Relaxed structures from a DFT study of the Si-terminated fluorite CoSi2(111) / 11.4 N atoms per nm² / Si-terminated fluorite CoSi2(111) junction

They can include metastable forms and reference structures, such as a clean host or a free molecule. Learned potentials proposed many of the starting structures, and made any amorphous part.

The stack (Co45N7Si90), relaxed in r2SCAN under constraints:
142
Lattice="6.5102 0 0 -3.2551 9.3966 0 0 0 41" pbc="T T F"
Si 2.17 0 6.5
Si 5.425 1.879 6.5
Si 2.17 3.759 6.5
Si -1.085 5.638 6.5
Si 2.17 7.517 6.5
Co 0 0 7.267
Co 3.255 1.879 7.267
Co 0 3.759 7.267
Co 3.255 5.638 7.267
Co 0 7.517 7.267
Si 4.34 0 8.034
Si 1.085 1.879 8.034
Si 4.34 3.759 8.034
Si 1.085 5.638 8.034
Si -2.17 7.517 8.034
Si 0 0 9.569
Si 3.255 1.879 9.569
Si 0 3.759 9.569
Si 3.255 5.638 9.569
Si 0 7.517 9.569
Co 4.34 0 10.336
Co 1.085 1.879 10.336
Co 4.34 3.759 10.336
Co 1.085 5.638 10.336
Co -2.17 7.517 10.336
Si 2.17 0 11.103
Si 5.425 1.879 11.103
Si 2.17 3.759 11.103
Si -1.085 5.638 11.103
Si 2.17 7.517 11.103
Si 4.327 0.019 12.644
Si 1.079 1.855 12.646
Si 4.341 3.742 12.638
Si 1.095 5.657 12.627
Si -2.175 7.532 12.638
Co 5.428 1.863 13.45
Co 2.145 3.753 13.378
Co -1.064 5.641 13.368
Co 2.159 7.551 13.405
Co -1.089 9.387 13.455
Si 3.245 5.642 14.066
Si 0.001 0.006 14.239
Si 3.243 1.886 14.164
Si -0.004 3.745 14.178
Si 0.014 7.526 14.204
Si 2.137 3.795 15.642
Si -0.995 5.635 15.566
Si 2.223 0.011 15.742
Si 5.411 1.859 15.746
Si 2.153 7.541 15.684
Co 3.308 5.649 16.287
Co 3.216 1.936 16.488
Co 0.001 3.782 16.574
Co 0.068 7.501 16.648
Co -3.231 9.382 16.663
Si -2.197 7.466 16.929
Si 4.246 3.782 17.066
Si 1.065 1.937 17.186
Si 4.341 0.072 17.339
Si 1.32 5.626 17.303
Co -1.185 5.624 17.883
Si 3.129 2.018 18.815
Si 0.089 4.042 18.761
Si -0.218 7.45 18.845
Si -2.634 9.346 18.775
N 4.117 0.618 19.03
N 1.439 1.508 19.118
N 1.5 5.022 19.112
N -1.531 8.276 19.566
Si 4.309 5.516 19.717
N -0.296 3.056 20.142
Co 2.904 3.916 20.072
N 0.942 7.548 20.149
N 6.306 0.036 20.428
Si 1.248 9.298 20.583
Si 1.428 5.938 20.698
Si 0.668 1.702 20.75
Si 4.717 3.32 20.972
Si -2.378 8.031 21.044
Co 3.439 5.987 21.701
Co 0.272 4.152 21.787
Co 3.543 1.732 21.857
Si 2.427 3.842 22.354
Si -0.869 5.799 22.618
Si 2.354 0.029 22.673
Si 5.554 1.908 22.879
Si 2.29 7.631 22.895
Co 1.214 1.964 22.957
Co 4.52 3.878 23.24
Co -1.982 7.621 23.24
Co 1.348 5.703 23.314
Co 4.477 0.057 23.423
Si 0.2 0.101 24.134
Si 0.213 3.844 24.131
Si 3.342 2.01 24.159
Si 3.465 5.714 24.184
Si 0.151 7.567 24.164
Si 1.247 1.976 25.617
Si 4.511 3.847 25.64
Si 4.498 0.079 25.703
Si 1.271 5.721 25.652
Si -1.994 7.608 25.662
Co 0.187 0.108 26.375
Co 3.397 1.977 26.373
Co 0.17 3.831 26.364
Co 3.44 5.726 26.404
Co 0.167 7.582 26.408
Si 2.348 0.083 27.192
Si 5.58 1.964 27.183
Si 2.336 3.855 27.189
Si -0.904 5.703 27.188
Si 2.35 7.612 27.174
Si 0.173 0.086 28.707
Si 3.428 1.966 28.707
Si 0.173 3.845 28.707
Si 3.428 5.724 28.707
Si 0.173 7.604 28.707
Co 2.343 0.086 29.475
Co 5.598 1.966 29.475
Co 2.343 3.845 29.475
Co -0.912 5.724 29.475
Co 2.343 7.604 29.475
Si 4.513 0.086 30.242
Si 1.258 1.966 30.242
Si 4.513 3.845 30.242
Si 1.258 5.724 30.242
Si -1.997 7.604 30.242
Si 2.343 0.086 31.776
Si 5.598 1.966 31.776
Si 2.343 3.845 31.776
Si -0.912 5.724 31.776
Si 2.343 7.604 31.776
Co 4.513 0.086 32.544
Co 1.258 1.966 32.544
Co 4.513 3.845 32.544
Co 1.258 5.724 32.544
Co -1.997 7.604 32.544
Si 0.173 0.086 33.311
Si 3.428 1.966 33.311
Si 0.173 3.845 33.311
Si 3.428 5.724 33.311
Si 0.173 7.604 33.311

The stack (Co44N7Si88), relaxed in r2SCAN under constraints:
139
Lattice="6.5102 0 0 -3.2551 9.3966 0 0 0 41" pbc="T T F"
Si 2.17 0 6.5
Si 5.425 1.879 6.5
Si 2.17 3.759 6.5
Si -1.085 5.638 6.5
Si 2.17 7.517 6.5
Co 0 0 7.267
Co 3.255 1.879 7.267
Co 0 3.759 7.267
Co 3.255 5.638 7.267
Co 0 7.517 7.267
Si 4.34 0 8.034
Si 1.085 1.879 8.034
Si 4.34 3.759 8.034
Si 1.085 5.638 8.034
Si -2.17 7.517 8.034
Si 0 0 9.569
Si 3.255 1.879 9.569
Si 0 3.759 9.569
Si 3.255 5.638 9.569
Si 0 7.517 9.569
Co 4.34 0 10.336
Co 1.085 1.879 10.336
Co 4.34 3.759 10.336
Co 1.085 5.638 10.336
Co -2.17 7.517 10.336
Si 2.17 0 11.103
Si 5.425 1.879 11.103
Si 2.17 3.759 11.103
Si -1.085 5.638 11.103
Si 2.17 7.517 11.103
Si 4.346 3.77 12.544
Si 4.339 0.003 12.62
Si 1.088 1.887 12.612
Si 1.097 5.636 12.634
Si -2.184 7.514 12.639
Co 2.143 0.002 13.438
Co 5.418 1.915 13.413
Co -1.108 5.62 13.442
Co 2.236 3.753 13.473
Co 2.149 7.528 13.459
Si 3.244 1.802 14.119
Si 0.087 3.777 14.056
Si 6.498 0.001 14.171
Si 3.224 5.699 14.199
Si -0.015 7.547 14.181
Co 4.284 3.678 14.91
Si 5.534 1.834 15.626
Si 2.149 0.072 15.701
Si -0.97 5.801 15.675
Si 2.171 7.506 15.748
Si 2.089 3.716 15.795
Co -0.166 3.861 16.307
Co 0.006 0.024 16.638
Co 3.422 5.432 16.564
Co 0.042 7.659 16.631
Si -2.254 7.456 17.041
Si 4.254 0.365 17.066
Si 1.011 2.058 17.138
Si 1.239 5.62 17.242
Si 4.4 3.367 17.509
N 3.821 1.77 18.057
Co -0.982 5.829 18.205
N 1.318 2.514 18.818
Si -0.267 7.997 18.793
Si -2.88 9.181 18.936
N -1.377 3.986 19.006
N 0.883 5.376 18.999
N -1.177 9.387 19.247
Si 2.719 1.622 19.453
Si 0.361 3.755 19.536
Si 3.969 6.756 19.553
N 0.866 7.823 20.07
N 6.015 0.538 20.222
Si 1.395 6.204 20.517
Si 4.531 3.875 20.714
Si 1.297 9.298 20.871
Co 3.408 5.827 21.438
Co 3.571 1.907 21.519
Si -0.531 1.718 21.615
Co 0.112 3.864 21.693
Si 2.332 3.819 21.974
Si -0.916 5.816 22.307
Si 2.308 0.134 22.468
Si 2.431 7.692 22.605
Co 1.287 5.79 22.891
Co 1.289 2.029 23.036
Co 4.416 3.951 23.047
Co 4.577 0.169 23.059
Co -1.947 7.637 23.105
Si 0.218 0.194 23.89
Si 3.452 2.042 23.907
Si 0.131 3.886 23.935
Si 3.425 5.749 23.919
Si 0.212 7.654 23.86
Si 1.263 5.77 25.332
Si 4.534 0.156 25.399
Si 1.281 2.033 25.365
Si 4.508 3.899 25.386
Si -1.979 7.663 25.4
Co 0.177 3.912 26.146
Co 0.201 7.647 26.13
Co 0.198 0.156 26.154
Co 3.44 2.024 26.166
Co 3.423 5.783 26.157
Si 2.369 0.136 26.917
Si 5.615 2.029 26.93
Si 2.344 3.902 26.93
Si -0.907 5.788 26.925
Si 2.362 7.672 26.92
Si 0.185 0.144 28.457
Si 3.44 2.023 28.457
Si 0.185 3.902 28.457
Si 3.44 5.782 28.457
Si 0.185 7.661 28.457
Co 2.355 0.144 29.225
Co 5.61 2.023 29.225
Co 2.355 3.902 29.225
Co -0.9 5.782 29.225
Co 2.355 7.661 29.225
Si 4.525 0.144 29.992
Si 1.27 2.023 29.992
Si 4.525 3.902 29.992
Si 1.27 5.782 29.992
Si -1.985 7.661 29.992
Si 2.355 0.144 31.526
Si 5.61 2.023 31.526
Si 2.355 3.902 31.526
Si -0.9 5.782 31.526
Si 2.355 7.661 31.526
Co 4.525 0.144 32.294
Co 1.27 2.023 32.294
Co 4.525 3.902 32.294
Co 1.27 5.782 32.294
Co -1.985 7.661 32.294
Si 0.185 0.144 33.061
Si 3.44 2.023 33.061
Si 0.185 3.902 33.061
Si 3.44 5.782 33.061
Si 0.185 7.661 33.061

The stack (Co45N7Si90), relaxed in r2SCAN under constraints:
142
Lattice="6.5102 0 0 -3.2551 9.3966 0 0 0 41" pbc="T T F"
Si 2.17 0 6.5
Si 5.425 1.879 6.5
Si 2.17 3.759 6.5
Si -1.085 5.638 6.5
Si 2.17 7.517 6.5
Co 0 0 7.267
Co 3.255 1.879 7.267
Co 0 3.759 7.267
Co 3.255 5.638 7.267
Co 0 7.517 7.267
Si 4.34 0 8.034
Si 1.085 1.879 8.034
Si 4.34 3.759 8.034
Si 1.085 5.638 8.034
Si -2.17 7.517 8.034
Si 0 0 9.569
Si 3.255 1.879 9.569
Si 0 3.759 9.569
Si 3.255 5.638 9.569
Si 0 7.517 9.569
Co 4.34 0 10.336
Co 1.085 1.879 10.336
Co 4.34 3.759 10.336
Co 1.085 5.638 10.336
Co -2.17 7.517 10.336
Si 2.17 0 11.103
Si 5.425 1.879 11.103
Si 2.17 3.759 11.103
Si -1.085 5.638 11.103
Si 2.17 7.517 11.103
Si 4.337 0.03 12.633
Si 1.084 1.869 12.641
Si 4.333 3.748 12.643
Si 1.086 5.628 12.626
Si -2.166 7.532 12.63
Co 2.174 0.012 13.448
Co 5.435 1.889 13.449
Co 2.152 3.738 13.429
Co -1.081 5.637 13.389
Co 2.159 7.53 13.362
Si 3.24 5.632 14.109
Si -0.001 0.004 14.18
Si 3.264 1.892 14.209
Si 0 3.761 14.205
Si -0.005 7.521 14.153
Si 2.137 7.527 15.546
Si -1.054 5.626 15.611
Si 2.209 0.017 15.715
Si 5.462 1.872 15.724
Si 2.136 3.751 15.713
Co 3.227 5.652 16.38
Co 3.302 1.914 16.542
Co -0.01 7.514 16.549
Co 0.006 3.792 16.647
Co -3.24 9.391 16.575
Si -2.181 7.473 16.923
Si 4.31 3.82 16.994
Si 1.108 1.836 17.147
Si 4.361 0.072 17.282
Si 1.12 5.554 17.461
Co 2.164 7.506 17.795
Co -1.306 5.675 18.063
N 3.869 1.253 18.561
Si -0.128 7.51 18.792
Si 3.399 8.975 18.84
N 1.312 2.002 18.925
Si 0.547 3.523 18.855
Si 3.143 5.976 19.129
N 1.591 4.917 19.239
N -1.436 8.766 19.563
Si 2.508 1.116 19.753
Si 4.878 1.744 20.011
N -0.756 3.28 20.02
N 5.813 0.273 20.186
Si -1.426 4.929 20.201
N 0.401 7.4 20.555
Si 1.289 5.722 20.919
Si -1.413 7.683 21.086
Si 1.369 8.888 21.218
Co 3.578 5.998 21.456
Co 3.482 1.539 21.719
Co 0.163 3.882 21.805
Si 2.392 3.567 22.275
Si 5.626 1.845 22.742
Si -0.896 5.555 22.775
Si 2.412 7.482 22.849
Si -0.924 9.362 22.833
Co 4.447 3.71 23.246
Co 1.277 1.863 23.312
Co 1.38 5.533 23.252
Co -1.919 7.438 23.309
Co 1.28 9.347 23.41
Si 3.435 1.863 24.21
Si 0.224 3.699 24.183
Si 3.465 5.549 24.211
Si 0.243 7.423 24.185
Si -3.042 9.371 24.185
Si 1.3 1.839 25.667
Si 4.539 3.697 25.652
Si 1.316 5.561 25.668
Si -1.941 7.464 25.697
Si 1.305 9.341 25.731
Co 3.467 1.822 26.443
Co 0.191 3.708 26.415
Co 3.479 5.586 26.433
Co 0.237 7.431 26.427
Co -3.016 9.35 26.431
Si 5.646 1.821 27.217
Si 2.375 3.706 27.212
Si -0.87 5.581 27.225
Si 2.402 7.466 27.218
Si -0.853 9.323 27.219
Si 3.476 1.819 28.745
Si 0.221 3.699 28.745
Si 3.476 5.578 28.745
Si 0.221 7.457 28.745
Si -3.034 9.337 28.745
Co 5.646 1.819 29.512
Co 2.391 3.699 29.512
Co -0.864 5.578 29.512
Co 2.391 7.457 29.512
Co -0.864 9.337 29.512
Si 1.306 1.819 30.279
Si 4.561 3.699 30.279
Si 1.306 5.578 30.279
Si -1.949 7.457 30.279
Si 1.306 9.337 30.279
Si 5.646 1.819 31.814
Si 2.391 3.699 31.814
Si -0.864 5.578 31.814
Si 2.391 7.457 31.814
Si -0.864 9.337 31.814
Co 1.306 1.819 32.581
Co 4.561 3.699 32.581
Co 1.306 5.578 32.581
Co -1.949 7.457 32.581
Co 1.306 9.337 32.581
Si 3.476 1.819 33.348
Si 0.221 3.699 33.348
Si 3.476 5.578 33.348
Si 0.221 7.457 33.348
Si -3.034 9.337 33.348

The stack (Co43N7Si86), relaxed in r2SCAN under constraints:
136
Lattice="6.5102 0 0 -3.2551 9.3966 0 0 0 41" pbc="T T F"
Si 2.17 0 6.5
Si 5.425 1.879 6.5
Si 2.17 3.759 6.5
Si -1.085 5.638 6.5
Si 2.17 7.517 6.5
Co 0 0 7.267
Co 3.255 1.879 7.267
Co 0 3.759 7.267
Co 3.255 5.638 7.267
Co 0 7.517 7.267
Si 4.34 0 8.034
Si 1.085 1.879 8.034
Si 4.34 3.759 8.034
Si 1.085 5.638 8.034
Si -2.17 7.517 8.034
Si 0 0 9.569
Si 3.255 1.879 9.569
Si 0 3.759 9.569
Si 3.255 5.638 9.569
Si 0 7.517 9.569
Co 4.34 0 10.336
Co 1.085 1.879 10.336
Co 4.34 3.759 10.336
Co 1.085 5.638 10.336
Co -2.17 7.517 10.336
Si 2.17 0 11.103
Si 5.425 1.879 11.103
Si 2.17 3.759 11.103
Si -1.085 5.638 11.103
Si 2.17 7.517 11.103
Si 1.1 1.899 12.638
Si 4.341 3.774 12.632
Si -2.17 7.502 12.645
Si 1.093 9.388 12.633
Si 1.073 5.635 12.652
Co 5.438 1.893 13.384
Co 2.18 3.779 13.419
Co -1.098 5.631 13.442
Co 2.176 7.497 13.416
Co -1.086 9.389 13.385
Si 0.008 0.004 14.103
Si 3.257 1.867 14.095
Si 0.015 3.763 14.177
Si 3.249 5.643 14.237
Si -0.004 7.521 14.159
Si 2.176 0.05 15.695
Si 5.44 1.938 15.688
Si 2.153 3.777 15.732
Si 2.176 7.502 15.718
Si -1.122 5.661 15.75
Co 6.466 0.025 16.327
Co 3.287 1.933 16.362
Co -0.008 3.785 16.519
Co 0.017 7.583 16.467
Co 3.225 5.631 16.661
Si 1.08 1.851 17.123
Si -2.239 7.616 17.139
Si 4.386 0.065 17.224
Si 1.059 5.689 17.152
Co 4.3 3.673 17.365
Si -0.186 7.559 18.64
Si 3.311 1.875 18.664
Si -0.424 4.172 18.651
N 1.59 1.675 18.796
Si 3.436 5.111 18.859
N -1.836 7.823 18.857
N 0.349 5.756 18.963
Co 4.314 3.374 19.91
Co 4.336 0.454 20.093
N -0.172 3.261 20.117
N 2.888 6.362 20.069
N 0.559 7.964 20.175
N 6.269 0.196 20.283
Si 0.713 1.741 20.259
Si -2.717 7.958 20.301
Si 1.163 6.295 20.424
Si 3.255 2.111 21.592
Si -0.105 3.912 21.803
Si 3.194 5.813 21.887
Si -0.123 7.832 21.888
Si 6.352 0.228 22.1
Co 1.11 2.045 22.491
Co 4.251 3.986 22.517
Co 0.94 5.814 22.494
Co -2.268 7.733 22.496
Co 4.203 0.273 22.654
Si 5.363 2.152 23.333
Si 2.081 3.953 23.301
Si -1.195 5.847 23.33
Si 2.033 7.703 23.333
Si 2.071 0.194 23.391
Si 0.989 2.093 24.849
Si 4.233 3.977 24.831
Si 0.972 5.831 24.841
Si 4.227 0.217 24.915
Si -2.277 7.72 24.854
Co 2.047 0.205 25.646
Co 5.333 2.102 25.611
Co 2.067 3.966 25.609
Co -1.196 5.847 25.62
Co 2.058 7.716 25.605
Si 6.388 0.207 26.383
Si 3.153 2.094 26.384
Si -0.102 3.976 26.377
Si 3.146 5.841 26.372
Si -0.109 7.721 26.381
Si 2.061 0.216 27.92
Si 5.316 2.096 27.92
Si 2.061 3.975 27.92
Si -1.194 5.854 27.92
Si 2.061 7.734 27.92
Co 6.401 0.216 28.687
Co 3.146 2.096 28.687
Co -0.109 3.975 28.687
Co 3.146 5.854 28.687
Co -0.109 7.734 28.687
Si 4.231 0.216 29.454
Si 0.976 2.096 29.454
Si 4.231 3.975 29.454
Si 0.976 5.854 29.454
Si -2.28 7.734 29.454
Si 6.401 0.216 30.988
Si 3.146 2.096 30.988
Si -0.109 3.975 30.988
Si 3.146 5.854 30.988
Si -0.109 7.734 30.988
Co 4.231 0.216 31.756
Co 0.976 2.096 31.756
Co 4.231 3.975 31.756
Co 0.976 5.854 31.756
Co -2.28 7.734 31.756
Si 2.061 0.216 32.523
Si 5.316 2.096 32.523
Si 2.061 3.975 32.523
Si -1.194 5.854 32.523
Si 2.061 7.734 32.523

The stack (Co43N7Si86), relaxed in r2SCAN under constraints:
136
Lattice="6.5102 0 0 -3.2551 9.3966 0 0 0 41" pbc="T T F"
Si 2.17 0 6.5
Si 5.425 1.879 6.5
Si 2.17 3.759 6.5
Si -1.085 5.638 6.5
Si 2.17 7.517 6.5
Co 0 0 7.267
Co 3.255 1.879 7.267
Co 0 3.759 7.267
Co 3.255 5.638 7.267
Co 0 7.517 7.267
Si 4.34 0 8.034
Si 1.085 1.879 8.034
Si 4.34 3.759 8.034
Si 1.085 5.638 8.034
Si -2.17 7.517 8.034
Si 0 0 9.569
Si 3.255 1.879 9.569
Si 0 3.759 9.569
Si 3.255 5.638 9.569
Si 0 7.517 9.569
Co 4.34 0 10.336
Co 1.085 1.879 10.336
Co 4.34 3.759 10.336
Co 1.085 5.638 10.336
Co -2.17 7.517 10.336
Si 2.17 0 11.103
Si 5.425 1.879 11.103
Si 2.17 3.759 11.103
Si -1.085 5.638 11.103
Si 2.17 7.517 11.103
Si 1.106 1.897 12.636
Si 4.345 3.778 12.632
Si -2.173 7.502 12.649
Si 1.092 9.382 12.631
Si 1.078 5.641 12.653
Co 5.439 1.884 13.37
Co 2.187 3.78 13.417
Co -1.093 5.641 13.447
Co 2.173 7.501 13.43
Co -1.081 9.385 13.386
Si 0.01 0 14.096
Si 3.258 1.866 14.093
Si 0.018 3.761 14.141
Si 3.253 5.644 14.238
Si 0 7.523 14.195
Si 2.19 0.041 15.688
Si 5.416 1.907 15.65
Si 2.116 3.798 15.736
Si 2.173 7.483 15.745
Si -1.11 5.681 15.772
Co 6.494 0.004 16.315
Co 3.269 1.938 16.366
Co -0.069 3.759 16.45
Co 0.023 7.602 16.521
Co 3.225 5.615 16.641
Si 1.046 1.87 17.056
Si 4.44 0.116 17.202
Si 1.026 5.694 17.21
Si -2.219 7.547 17.15
Co 4.301 3.65 17.372
Si -0.358 3.96 18.646
N 1.446 1.671 18.744
Si 3.175 1.83 18.654
Si -0.216 8.203 18.672
Si 3.354 5.057 18.831
N -1.873 7.877 18.849
N 0.66 5.305 18.931
Co 4.274 0.348 19.889
Co 4.242 3.3 19.858
N 2.881 6.309 20.05
Si 0.635 1.606 20.247
N -0.315 3.078 20.156
N 0.496 7.784 20.195
N 6.224 0.082 20.308
Si 1.122 6.157 20.336
Si 3.757 7.869 20.303
Si 3.186 1.912 21.424
Si -0.175 3.774 21.804
Si 3.124 5.676 21.849
Si -0.184 7.683 21.873
Si 6.301 0.096 22.114
Co 0.868 5.68 22.449
Co 1.109 1.913 22.475
Co 4.152 3.811 22.484
Co -2.333 7.588 22.502
Co 4.134 0.171 22.631
Si 5.328 2.021 23.312
Si 2.004 3.847 23.292
Si -1.271 5.688 23.288
Si 1.959 7.565 23.301
Si 2.007 0.031 23.371
Si 0.927 1.948 24.834
Si 4.161 3.833 24.806
Si 0.903 5.69 24.808
Si -2.342 7.572 24.844
Si 4.162 0.07 24.893
Co 1.984 0.062 25.625
Co 5.266 1.958 25.581
Co 1.996 3.826 25.59
Co -1.259 5.695 25.588
Co 1.99 7.571 25.576
Si 3.082 5.698 26.348
Si 6.321 0.064 26.359
Si 3.091 1.954 26.362
Si -0.171 3.83 26.354
Si -0.177 7.574 26.357
Si 1.996 0.072 27.895
Si 5.251 1.951 27.895
Si 1.996 3.83 27.895
Si -1.259 5.71 27.895
Si 1.996 7.589 27.895
Co 6.336 0.072 28.662
Co 3.081 1.951 28.662
Co -0.174 3.83 28.662
Co 3.081 5.71 28.662
Co -0.174 7.589 28.662
Si 4.166 0.072 29.43
Si 0.911 1.951 29.43
Si 4.166 3.83 29.43
Si 0.911 5.71 29.43
Si -2.344 7.589 29.43
Si 6.336 0.072 30.964
Si 3.081 1.951 30.964
Si -0.174 3.83 30.964
Si 3.081 5.71 30.964
Si -0.174 7.589 30.964
Co 4.166 0.072 31.731
Co 0.911 1.951 31.731
Co 4.166 3.83 31.731
Co 0.911 5.71 31.731
Co -2.344 7.589 31.731
Si 1.996 0.072 32.499
Si 5.251 1.951 32.499
Si 1.996 3.83 32.499
Si -1.259 5.71 32.499
Si 1.996 7.589 32.499

The stack (Co44N7Si88), relaxed in r2SCAN under constraints:
139
Lattice="6.5102 0 0 -3.2551 9.3966 0 0 0 41" pbc="T T F"
Si 2.17 0 6.5
Si 5.425 1.879 6.5
Si 2.17 3.759 6.5
Si -1.085 5.638 6.5
Si 2.17 7.517 6.5
Co 0 0 7.267
Co 3.255 1.879 7.267
Co 0 3.759 7.267
Co 3.255 5.638 7.267
Co 0 7.517 7.267
Si 4.34 0 8.034
Si 1.085 1.879 8.034
Si 4.34 3.759 8.034
Si 1.085 5.638 8.034
Si -2.17 7.517 8.034
Si 0 0 9.569
Si 3.255 1.879 9.569
Si 0 3.759 9.569
Si 3.255 5.638 9.569
Si 0 7.517 9.569
Co 4.34 0 10.336
Co 1.085 1.879 10.336
Co 4.34 3.759 10.336
Co 1.085 5.638 10.336
Co -2.17 7.517 10.336
Si 2.17 0 11.103
Si 5.425 1.879 11.103
Si 2.17 3.759 11.103
Si -1.085 5.638 11.103
Si 2.17 7.517 11.103
Si 1.1 1.905 12.624
Si 4.344 3.793 12.622
Si -2.194 7.494 12.64
Si 1.092 9.363 12.619
Si 1.072 5.631 12.659
Co 5.45 1.887 13.346
Co 2.165 7.504 13.424
Co -1.11 9.365 13.379
Co 2.2 3.774 13.528
Co -1.115 5.646 13.467
Si 3.285 1.827 13.922
Si 6.485 0.009 14.16
Si -0.011 3.771 14.154
Si -0.008 7.513 14.197
Si 3.244 5.692 14.288
Si 2.146 0.049 15.63
Si 5.385 1.93 15.611
Si 2.113 7.6 15.712
Si 2.064 4.013 15.826
Si -1.146 5.689 15.788
Co 3.196 2.072 16.078
Co 6.397 0.105 16.523
Co -0.133 3.76 16.48
Co 0.002 7.558 16.55
Co 3.175 5.854 16.791
Si 1.13 1.947 16.898
Si 4.194 0.244 17.063
Si -2.18 7.693 17.057
Si 4.222 3.838 17.197
Si 0.964 5.673 17.367
N 3.514 0.33 18.689
N 1.201 1.848 18.743
Si 0.094 3.36 18.717
Si 0.248 0.191 18.762
Si -0.219 8.036 18.752
N -2.054 7.991 18.896
N 0.72 4.937 18.977
Si 3.511 6.31 19.077
Si 2.795 1.657 19.569
Si 3.91 3.762 19.652
N -1.017 2.978 20.005
N 0.311 7.32 20.242
N 6.235 0.277 20.41
Si 0.985 5.692 20.522
Co 3.211 5.419 21.144
Si 5.303 1.582 21.194
Si 1.006 0.037 21.604
Co -0.018 3.643 21.598
Si -0.18 8.331 21.602
Co 3.028 1.248 21.69
Si 2.179 3.382 21.934
Si -1.179 5.388 22.206
Si 2.263 7.291 22.467
Co -2.06 7.307 22.821
Co 1.18 5.385 22.886
Co 4.234 3.446 22.986
Co 0.823 1.687 23.07
Co 1.181 9.156 23.154
Si -0.075 3.622 23.829
Si 3.286 5.379 23.794
Si 0.039 7.23 23.832
Si 3.329 9.104 23.844
Si 3.059 1.63 23.861
Co 5.353 1.64 24.659
Si 4.231 3.575 25.339
Si 1.053 5.371 25.299
Si -2.195 7.286 25.272
Si 1.126 1.643 25.387
Si 1.016 9.058 25.414
Co 3.272 1.617 26.109
Co -0.065 3.493 26.066
Co 3.203 5.433 26.072
Co -0.064 7.215 26.088
Co 3.223 9.19 26.092
Si 2.129 3.517 26.888
Si -1.138 5.369 26.893
Si 2.131 7.283 26.885
Si -1.116 9.133 26.894
Si 5.403 1.639 26.978
Si 3.214 1.629 28.417
Si -0.041 3.509 28.417
Si 3.214 5.388 28.417
Si -0.041 7.267 28.417
Si 3.214 9.147 28.417
Co 5.385 1.629 29.185
Co 2.129 3.509 29.185
Co -1.126 5.388 29.185
Co 2.129 7.267 29.185
Co -1.126 9.147 29.185
Si 1.044 1.629 29.952
Si 4.3 3.509 29.952
Si 1.044 5.388 29.952
Si -2.211 7.267 29.952
Si 1.044 9.147 29.952
Si 5.385 1.629 31.486
Si 2.129 3.509 31.486
Si -1.126 5.388 31.486
Si 2.129 7.267 31.486
Si -1.126 9.147 31.486
Co 1.044 1.629 32.254
Co 4.3 3.509 32.254
Co 1.044 5.388 32.254
Co -2.211 7.267 32.254
Co 1.044 9.147 32.254
Si 3.214 1.629 33.021
Si -0.041 3.509 33.021
Si 3.214 5.388 33.021
Si -0.041 7.267 33.021
Si 3.214 9.147 33.021

One of the parted halves (Co21Si41), relaxed in r2SCAN with the first 30 atoms held:
62
Lattice="6.5102 0 0 -3.2551 9.3966 0 0 0 41" pbc="T T F"
Si 2.17 0 6.5
Si 5.425 1.879 6.5
Si 2.17 3.759 6.5
Si -1.085 5.638 6.5
Si 2.17 7.517 6.5
Co 0 0 7.267
Co 3.255 1.879 7.267
Co 0 3.759 7.267
Co 3.255 5.638 7.267
Co 0 7.517 7.267
Si 4.34 0 8.034
Si 1.085 1.879 8.034
Si 4.34 3.759 8.034
Si 1.085 5.638 8.034
Si -2.17 7.517 8.034
Si 0 0 9.569
Si 3.255 1.879 9.569
Si 0 3.759 9.569
Si 3.255 5.638 9.569
Si 0 7.517 9.569
Co 4.34 0 10.336
Co 1.085 1.879 10.336
Co 4.34 3.759 10.336
Co 1.085 5.638 10.336
Co -2.17 7.517 10.336
Si 2.17 0 11.103
Si 5.425 1.879 11.103
Si 2.17 3.759 11.103
Si -1.085 5.638 11.103
Si 2.17 7.517 11.103
Si 1.088 1.882 12.646
Si 4.346 3.761 12.639
Si 1.096 5.644 12.642
Si -2.18 7.533 12.646
Si 4.337 0.001 12.656
Co 2.166 0.004 13.414
Co 5.42 1.875 13.4
Co 2.185 3.765 13.403
Co -1.084 5.657 13.371
Co 2.17 7.523 13.418
Si 0.005 3.757 14.126
Si -0.001 0.009 14.196
Si 3.251 1.882 14.19
Si 3.25 5.643 14.188
Si 0.011 7.535 14.193
Si -1.084 5.645 15.582
Si 5.424 1.887 15.697
Si 2.152 3.775 15.692
Si 2.179 7.53 15.716
Si -1.083 9.392 15.717
Co -0.021 3.782 16.424
Co 0.008 0.009 16.504
Co 3.239 1.897 16.493
Co 3.27 5.641 16.508
Co -0.002 7.51 16.505
Si 4.339 0.019 17.092
Si 1.071 1.903 17.182
Si 4.26 3.728 17.231
Si 1.145 5.678 17.187
Si -2.183 7.558 17.244
Co -1.041 5.574 17.826
Si -0.033 3.765 18.703
